Relaxed structures from a DFT study of these cases:
- an O vacancy with added 2 H near the interface of SiO2 on the polar faces of 4H-SiC
- an O vacancy near the interface of SiO2 on the polar faces of 4H-SiC

They can include metastable forms and reference structures, such as a clean host or a free molecule. Learned potentials proposed many of the starting structures, and made any amorphous part.

A periodic cell (C91H10O62Si120), relaxed in HSE06:
283
Lattice="11.0972 0 0 -0.4268 11.089 0 -0.8096 0.6209 25.9901" pbc="T T T"
C 4.066 4.615 0.501
C 4.942 1.618 0.647
C 3.179 7.609 0.63
C 7.977 1.028 0.727
C 0.979 5.284 0.721
C 6.165 6.842 0.697
C 8.287 9.006 0.704
C 10.862 0.093 0.766
C 1.898 2.363 0.763
C 10.028 3.033 0.789
C 7.045 3.871 0.774
C 9.192 6.047 0.818
C 0.196 8.27 0.809
C 5.318 9.798 0.783
C 2.328 10.542 0.766
Si 3.639 2.879 1.236
Si 2.763 5.834 1.169
Si 6.609 2.156 1.345
Si 5.747 5.108 1.286
Si 4.889 8.067 1.331
Si 1.908 8.8 1.348
Si 7.049 10.306 1.267
Si 1.471 0.643 1.383
Si 0.62 3.561 1.384
Si 8.75 4.297 1.393
Si -0.214 6.565 1.44
Si 7.864 7.3 1.351
Si 9.995 9.479 1.377
Si 4.048 11.025 1.36
Si 9.647 1.346 1.496
C 2.77 5.821 3.119
C 6.614 2.129 3.23
C 3.64 2.877 3.159
C 5.746 5.089 3.187
C 7.893 7.297 3.231
C 4.898 8.05 3.212
C 1.926 8.784 3.231
C 7.055 10.291 3.185
C 4.055 11.015 3.237
C 1.489 0.647 3.259
C 9.623 1.366 3.328
C 0.64 3.588 3.26
C 8.755 4.333 3.261
C -0.201 6.549 3.289
C 10.02 9.499 3.256
Si 5.331 3.365 3.835
Si 2.363 4.104 3.816
Si 7.457 5.57 3.845
Si 4.469 6.318 3.815
Si 1.52 7.05 3.846
Si 6.613 8.55 3.828
Si 6.193 0.407 3.853
Si 3.207 1.157 3.851
Si 0.232 1.873 3.915
Si 8.319 2.609 3.883
Si 10.466 4.821 3.886
Si 9.602 7.781 3.881
Si 3.629 9.285 3.859
Si 0.641 10.004 3.874
Si 8.747 10.728 3.891
C 6.199 0.392 5.743
C 5.341 3.356 5.733
C 2.373 4.101 5.725
C 7.469 5.569 5.733
C 4.482 6.318 5.717
C 1.524 7.049 5.739
C 6.618 8.541 5.724
C 3.214 1.149 5.751
C 0.231 1.872 5.786
C 8.324 2.605 5.761
C 10.471 4.823 5.762
C 9.614 7.781 5.759
C 3.638 9.28 5.751
C 0.653 10.005 5.764
C 8.753 10.729 5.768
Si 5.758 5.086 6.349
Si 7.893 7.3 6.345
Si 1.514 0.643 6.393
Si 9.609 1.369 6.372
Si 6.614 2.113 6.366
Si 3.643 2.868 6.377
Si 0.671 3.604 6.37
Si 8.756 4.335 6.36
Si 2.794 5.819 6.373
Si -0.185 6.553 6.358
Si 4.915 8.041 6.358
Si 1.94 8.774 6.379
Si 10.043 9.506 6.382
Si 7.044 10.252 6.382
Si 4.067 11.003 6.379
C 9.615 1.364 8.24
C 6.615 2.101 8.246
C 0.683 3.602 8.245
C 8.766 4.33 8.235
C 5.762 5.086 8.232
C -0.173 6.555 8.231
C 7.898 7.301 8.216
C 1.52 0.644 8.281
C 3.651 2.86 8.276
C 2.797 5.816 8.269
C 4.923 8.037 8.251
C 1.948 8.773 8.268
C 10.055 9.509 8.26
C 7.051 10.252 8.271
C 4.072 10.997 8.274
Si 10.078 3.079 8.83
Si 7.028 3.832 8.824
Si 9.202 6.087 8.806
Si 7.912 0.894 8.893
Si 4.92 1.625 8.932
Si 1.949 2.375 8.913
Si 4.072 4.582 8.909
Si 1.091 5.32 8.897
Si 6.202 6.804 8.875
Si 3.228 7.54 8.904
Si 0.24 8.274 8.884
Si 8.342 9.012 8.869
Si 5.343 9.757 8.904
Si 2.374 10.498 8.908
Si -0.624 11.239 8.89
C 10.095 3.065 10.687
C 7.024 3.821 10.674
C 9.209 6.088 10.652
C 8.357 9.001 10.746
C 7.921 0.896 10.795
C 1.952 2.382 10.817
C 4.081 4.581 10.815
C 1.096 5.314 10.803
C 6.209 6.801 10.772
C 3.237 7.54 10.808
C 0.246 8.264 10.771
C 5.351 9.753 10.805
C 2.38 10.499 10.8
C -0.621 11.245 10.778
C 4.923 1.623 10.866
Si 8.776 4.325 11.074
Si 1.518 0.648 11.395
Si 9.63 1.397 11.423
Si 6.651 2.136 11.439
Si 0.645 3.593 11.436
Si 5.814 5.065 11.383
Si 2.808 5.816 11.441
Si -0.212 6.532 11.379
Si 7.932 7.266 11.362
Si 1.946 8.772 11.409
Si 10.065 9.508 11.364
Si 7.085 10.231 11.365
Si 3.642 2.875 11.496
Si 4.944 8.031 11.451
Si 4.077 10.971 11.486
C 8.786 4.308 12.797
C 10.078 9.521 13.23
C 7.118 10.202 13.205
C 1.529 0.651 13.252
C 5.863 5.051 13.267
C 2.829 5.833 13.344
C -0.236 6.503 13.28
C 7.955 7.229 13.257
C 1.932 8.773 13.284
C 9.628 1.421 13.386
C 6.673 2.15 13.379
C 0.604 3.596 13.381
C 4.966 8.025 13.396
C 4.092 10.955 13.44
C 3.624 2.897 13.462
Si 10.242 4.763 13.823
Si 7.687 5.403 13.776
Si 9.645 7.785 13.825
Si 6.316 0.348 13.891
Si 8.409 2.85 13.852
Si 4.598 6.269 13.922
Si 1.468 7.047 13.878
Si 6.724 8.492 13.911
Si 0.666 10.02 13.868
Si 8.788 10.736 13.864
Si 3.207 1.124 13.971
Si 0.262 1.845 13.962
Si 5.392 3.385 13.965
Si 2.275 4.177 14.025
Si 3.606 9.187 14.038
C 8.775 4.375 15.115
H 1.302 7.129 15.323
H 6.237 11.231 15.289
O 9.576 7.931 15.454
O 7.035 8.558 15.543
O 0.688 10.201 15.512
O 8.779 10.503 15.494
O 2.942 1.025 15.597
O 0.417 1.643 15.626
O 5.524 3.629 15.596
O 1.959 4.503 15.626
O 4.804 6.14 15.559
O 3.358 8.934 15.658
H 5.235 1.178 16.026
Si 8.526 9.007 16.083
Si 1.511 0.538 16.21
H 8.762 4.421 16.201
Si 5.14 4.884 16.54
H 10.231 1.845 17.012
Si 2.357 5.149 17.067
O 2.471 6.76 17.079
Si 3.033 8.28 17.124
Si 5.925 0.996 17.275
O 7.233 1.946 17.371
O 3.808 4.519 17.38
O 5.914 10.524 17.551
O 6.16 5.234 17.736
O 8.783 8.993 17.651
O 1.184 11.509 17.814
O 9.835 1.646 17.867
O 4.429 8.32 17.921
O 1.957 9.096 18.017
O 4.785 1.473 18.304
O 1.407 4.67 18.284
Si 8.454 2.255 18.39
O 8.579 3.864 18.617
Si 5.533 9.302 18.551
O 8.803 6.566 18.738
Si 8.329 8.107 18.917
Si 1.439 10.331 18.928
O 6.73 8.305 18.971
Si 5.7 5.171 19.33
O 2.749 2.67 19.374
Si 4.319 2.375 19.539
Si 1.685 3.829 19.649
Si 8.527 5.187 19.552
O 5.188 3.695 19.725
H 4.699 6.179 19.661
O 0.039 10.076 19.679
O 8.081 1.487 19.77
O 5.006 10.024 19.878
O 2.506 10.611 20.138
O 0.294 3.187 20.153
O 7.053 5.375 20.19
O 8.986 8.699 20.253
O 4.568 1.417 20.81
O 9.588 5.001 20.751
Si 10.047 9.765 20.827
Si 3.991 10.89 20.761
O 2.29 4.748 20.862
Si 8.599 1.215 21.274
Si -0.69 3.728 21.326
O 9.233 11.078 21.309
O 9.389 2.557 21.743
O 1.007 6.77 21.795
O -0.31 9.072 22.092
O 7.288 0.918 22.193
Si 1.565 5.303 22.2
O 4.522 10.555 22.263
O 0.299 4.298 22.503
Si 0.144 7.702 22.791
Si 5.595 11.479 23.079
O 9.938 6.837 23.248
O 2.492 5.489 23.516
O 5.194 1.519 23.853
O 8.844 4.452 24.119
O 1.113 7.974 24.066
O 4.104 3.686 24.215
O 9.77 2.013 24.323
O 5.059 5.98 24.303
O 3.925 8.165 24.276
O 6.67 8.233 24.285
O 8.719 10.355 24.347
O 6.182 10.645 24.317
O 0.006 11.22 24.346
O 2.603 1.588 24.386
O 2.41 10.124 24.352
Si 9.588 5.875 24.49
Si 3.663 5.16 24.598
Si 4.065 2.194 24.753
Si 5.313 7.498 24.82
Si 2.44 8.567 24.776
Si 7.324 9.651 24.842
Si 1.503 11.313 24.917
Si 9.639 11.608 24.894
Si 8.811 3.106 25.055
O 7.46 2.129 25.342
O -0.096 5.668 25.299
O 8.541 6.742 25.377
H 1.009 2.99 25.66
H 6.268 4.48 25.67
H -0.629 8.845 25.705
H 4.478 10.431 25.681

A periodic cell (C91H8O63Si120), relaxed in r2SCAN:
282
Lattice="11.0972 0 0 -0.4268 11.089 0 -0.8096 0.6209 25.9901" pbc="T T T"
C 4.056 4.633 0.496
C 4.93 1.631 0.639
C 3.166 7.621 0.619
C 7.957 1.038 0.73
C 0.968 5.298 0.721
C 6.154 6.859 0.692
C 8.27 9.025 0.691
C 2.314 10.557 0.749
C 10.846 0.109 0.754
C 1.882 2.379 0.751
C 10.009 3.048 0.778
C 7.029 3.887 0.771
C 9.18 6.063 0.806
C 0.178 8.285 0.795
C 5.302 9.811 0.774
Si 3.623 2.896 1.224
Si 2.75 5.849 1.164
Si 6.593 2.172 1.341
Si 5.734 5.126 1.286
Si 7.849 7.317 1.342
Si 4.874 8.08 1.324
Si 1.891 8.814 1.332
Si 7.03 10.318 1.264
Si 1.455 0.658 1.368
Si 0.601 3.576 1.376
Si 8.734 4.314 1.384
Si -0.23 6.581 1.428
Si 9.977 9.496 1.367
Si 4.031 11.039 1.351
Si 9.629 1.362 1.487
C 2.746 5.838 3.123
C 1.463 0.665 3.249
C 6.592 2.148 3.23
C 3.616 2.895 3.155
C 5.726 5.107 3.189
C 7.872 7.313 3.227
C 4.876 8.066 3.211
C 1.901 8.799 3.222
C 7.031 10.307 3.188
C 4.033 11.031 3.231
C 9.597 1.385 3.324
C 0.613 3.605 3.257
C 8.732 4.352 3.259
C -0.227 6.566 3.283
C 9.994 9.517 3.251
Si 3.181 1.173 3.843
Si 5.307 3.383 3.837
Si 2.334 4.12 3.817
Si 4.447 6.334 3.82
Si 1.49 7.066 3.846
Si 6.59 8.564 3.832
Si 6.168 0.428 3.855
Si 0.205 1.892 3.914
Si 8.295 2.63 3.889
Si 10.44 4.839 3.891
Si 7.435 5.589 3.853
Si 9.577 7.798 3.882
Si 3.603 9.302 3.854
Si 0.615 10.021 3.867
Si 8.724 10.75 3.894
C 3.181 1.167 5.744
C 5.31 3.377 5.739
C 2.333 4.117 5.733
C 7.44 5.589 5.75
C 4.453 6.333 5.728
C 1.482 7.066 5.745
C 6.591 8.557 5.736
C 3.604 9.298 5.749
C 6.168 0.419 5.752
C 0.196 1.893 5.79
C 8.294 2.631 5.775
C 10.435 4.843 5.775
C 9.58 7.801 5.766
C 0.619 10.023 5.759
C 8.723 10.757 5.778
Si 1.48 0.661 6.386
Si 9.578 1.399 6.396
Si 6.583 2.143 6.386
Si 3.609 2.885 6.373
Si 0.627 3.62 6.39
Si 8.722 4.357 6.388
Si 5.731 5.1 6.371
Si 2.756 5.838 6.373
Si -0.23 6.571 6.38
Si 7.867 7.317 6.373
Si 4.882 8.061 6.362
Si 1.902 8.792 6.378
Si 10.009 9.527 6.387
Si 7.012 10.275 6.386
Si 4.034 11.022 6.378
C 1.48 0.661 8.271
C 9.578 1.403 8.279
C 6.584 2.141 8.281
C 3.61 2.877 8.266
C 0.625 3.619 8.28
C 8.725 4.355 8.273
C 5.733 5.098 8.264
C 2.751 5.837 8.265
C -0.234 6.57 8.268
C 7.868 7.318 8.259
C 4.882 8.061 8.252
C 1.901 8.79 8.268
C 10.012 9.53 8.266
C 7.011 10.278 8.272
C 4.033 11.019 8.274
Si 7.869 0.913 8.911
Si 4.881 1.65 8.931
Si 1.91 2.388 8.904
Si 10.01 3.127 8.912
Si 7.017 3.865 8.903
Si 4.023 4.6 8.901
Si 1.048 5.343 8.907
Si 9.148 6.082 8.894
Si 6.156 6.831 8.888
Si 3.184 7.561 8.902
Si 0.192 8.292 8.896
Si 8.296 9.048 8.889
Si 5.305 9.781 8.907
Si 2.33 10.516 8.9
Si -0.659 11.258 8.889
C 7.876 0.918 10.812
C 1.918 2.386 10.798
C 10.013 3.124 10.82
C 7.02 3.862 10.797
C 4.017 4.6 10.787
C 1.044 5.338 10.809
C 9.14 6.077 10.785
C 6.149 6.837 10.77
C 3.185 7.564 10.805
C 0.189 8.281 10.788
C 8.295 9.055 10.765
C 5.304 9.784 10.809
C 2.329 10.513 10.787
C -0.654 11.256 10.77
C 4.883 1.647 10.861
Si 1.478 0.66 11.392
Si 9.599 1.383 11.417
Si 0.641 3.602 11.423
Si 8.716 4.362 11.428
Si 5.734 5.11 11.389
Si 2.755 5.84 11.432
Si -0.256 6.553 11.411
Si 7.853 7.325 11.391
Si 1.894 8.792 11.41
Si 10.009 9.529 11.381
Si 7.015 10.276 11.421
Si 6.604 2.15 11.455
Si 3.603 2.898 11.482
Si 4.89 8.063 11.453
Si 4.019 10.992 11.468
C 1.483 0.66 13.248
C 5.699 5.114 13.205
C 7.852 7.369 13.223
C 10.021 9.523 13.249
C 9.626 1.36 13.337
C 0.655 3.58 13.326
C 8.642 4.417 13.316
C 2.743 5.866 13.329
C -0.281 6.528 13.33
C 1.872 8.796 13.284
C 7.005 10.301 13.307
C 6.613 2.154 13.396
C 3.604 2.909 13.444
C 4.893 8.071 13.39
C 4.009 10.976 13.388
Si 10.437 4.763 13.835
Si 9.545 7.798 13.845
Si 8.376 2.616 13.86
Si 5.354 3.448 13.945
Si 4.485 6.316 13.893
Si 1.424 7.086 13.904
Si 6.633 8.57 13.948
Si 0.612 10.034 13.877
Si 8.735 10.725 13.895
Si 6.146 0.411 13.963
Si 3.164 1.143 13.951
Si 0.24 1.852 13.965
Si 2.296 4.186 14.021
Si 3.544 9.22 14.029
Si 7.327 5.715 14.075
C 9.21 3.895 14.903
H 1.279 7.157 15.351
O 4.654 6.181 15.525
O 9.496 7.942 15.474
O 0.664 10.208 15.523
O 8.742 10.523 15.532
O 6.044 0.41 15.577
O 2.953 1.025 15.581
O 0.428 1.654 15.623
O 5.525 3.638 15.571
O 2.007 4.478 15.632
H 8.616 4.467 15.62
O 6.95 8.629 15.583
O 3.315 8.951 15.646
Si 8.457 9.021 16.121
Si 1.527 0.542 16.209
Si 5.248 4.978 16.46
Si 6.214 0.74 17.136
H 10.394 1.775 17.067
Si 2.449 5.129 17.074
O 2.433 6.75 17.1
Si 3.079 8.242 17.107
O 7.441 1.78 17.285
O 3.936 4.584 17.367
O 6.289 5.345 17.638
O 4.875 1.446 17.726
O 8.734 8.983 17.687
O 4.545 8.178 17.771
O 1.218 11.51 17.81
O 10.006 1.535 17.921
O 6.081 10.407 17.867
O 2.098 9.114 18.06
Si 8.599 2.17 18.348
O 1.541 4.566 18.294
O 8.721 3.794 18.443
Si 5.576 9.064 18.63
O 8.961 6.499 18.665
Si 8.39 7.997 18.919
Si 1.483 10.337 18.929
O 6.778 8.069 19.045
Si 4.575 2.222 19.122
Si 5.888 5.052 19.218
O 3.016 2.607 19.281
O 5.522 3.485 19.362
Si 8.706 5.085 19.429
Si 1.901 3.709 19.634
O 0.071 10.027 19.641
H 4.83 5.922 19.724
O 8.159 1.488 19.752
O 4.841 9.55 19.971
O 7.239 5.237 20.098
O 0.543 3.001 20.171
O 2.51 10.696 20.152
O 4.997 1.169 20.268
O 9.055 8.593 20.253
O 9.807 4.862 20.586
Si 4.064 10.778 20.653
Si 10.089 9.702 20.8
O 2.435 4.669 20.859
Si 8.667 1.184 21.252
Si -0.51 3.609 21.258
O 9.241 10.995 21.281
O 9.534 2.482 21.709
O 1.052 6.717 21.741
O -0.242 9.038 22.067
O 7.351 0.949 22.192
Si 1.65 5.262 22.155
O 4.521 10.683 22.207
O 0.404 4.235 22.465
Si 0.189 7.649 22.746
Si 5.626 11.534 23.051
O 9.964 6.799 23.195
O 2.527 5.516 23.495
O 5.223 1.575 23.825
O 1.135 7.924 24.04
O 8.831 4.462 24.095
O 4.101 3.701 24.217
O 9.762 2.032 24.309
O 5.077 5.988 24.305
O 3.932 8.179 24.262
O 6.673 8.246 24.273
O 2.388 10.116 24.328
O 8.709 10.373 24.326
O 6.164 10.656 24.286
O -0.002 11.238 24.326
O 2.621 1.582 24.36
Si 9.59 5.879 24.463
Si 3.671 5.178 24.596
Si 4.074 2.205 24.742
Si 5.317 7.511 24.813
Si 2.437 8.56 24.758
Si 7.312 9.672 24.826
Si 1.498 11.318 24.896
Si 9.63 11.626 24.878
Si 8.796 3.122 25.038
O 7.444 2.139 25.321
O -0.094 5.665 25.279
O 8.548 6.765 25.348
H 0.99 3.014 25.646
H 6.252 4.495 25.666
H -0.652 8.857 25.69
H 4.463 10.442 25.671
